Relaxed crystal structures

Li6CoCl8 (Fm-3m), relaxed in r2SCAN+U:
{"group": "Fm-3m", "cell": {"a": 10.23}, "sites": [["Li", "24d", 0, 0.25, 0.25], ["Co", "4a", 0, 0, 0], ["Cl", "8c", 0.25, 0.25, 0.25], ["Cl", "24e", 0.2402, 0, 0]]}

Rb3CoCl5 (I4/mcm), relaxed in r2SCAN+U:
{"group": "I4/mcm", "cell": {"a": 8.787, "c": 14.268}, "sites": [["Rb", "4a", 0, 0, 0.25], ["Rb", "8h", 0.6616, 0.1616, 0], ["Co", "4b", 0, 0.5, 0.25], ["Cl", "4c", 0, 0, 0], ["Cl", "16l", 0.1447, 0.6447, 0.153]]}

Ag3CoCl8 (P-3), relaxed in r2SCAN+U:
{"group": "P-3", "cell": {"a": 7.588, "c": 5.867}, "sites": [["Co", "1a", 0, 0, 0], ["Ag", "3e", 0.5, 0, 0], ["Cl", "2d", "1/3", "2/3", 0.2196], ["Cl", "6g", 0.3079, 0.1122, 0.2365]]}

Ag3CoCl8 (R-3), relaxed in r2SCAN+U:
{"group": "R-3", "cell": {"a": 7.671, "c": 17.896}, "sites": [["Co", "3b", 0, 0, 0.5], ["Ag", "9e", 0.5, 0, 0], ["Cl", "6c", 0, 0, 0.262], ["Cl", "18f", 0.6373, 0.8623, 0.0902]]}

CoPdCl4 (P21/m), relaxed in r2SCAN+U:
{"group": "P2_1/m", "cell": {"a": 12.592, "b": 3.626, "c": 5.974, "beta": 90.17}, "sites": [["Pd", "2e", 0.1271, 0.25, 0.0004], ["Co", "2e", 0.6229, 0.25, -0.0009], ["Cl", "2e", 0.9586, 0.25, 0.7679], ["Cl", "2e", 0.2976, 0.25, 0.2246], ["Cl", "2e", 0.4583, 0.25, 0.7798], ["Cl", "2e", 0.7854, 0.25, 0.2279]]}
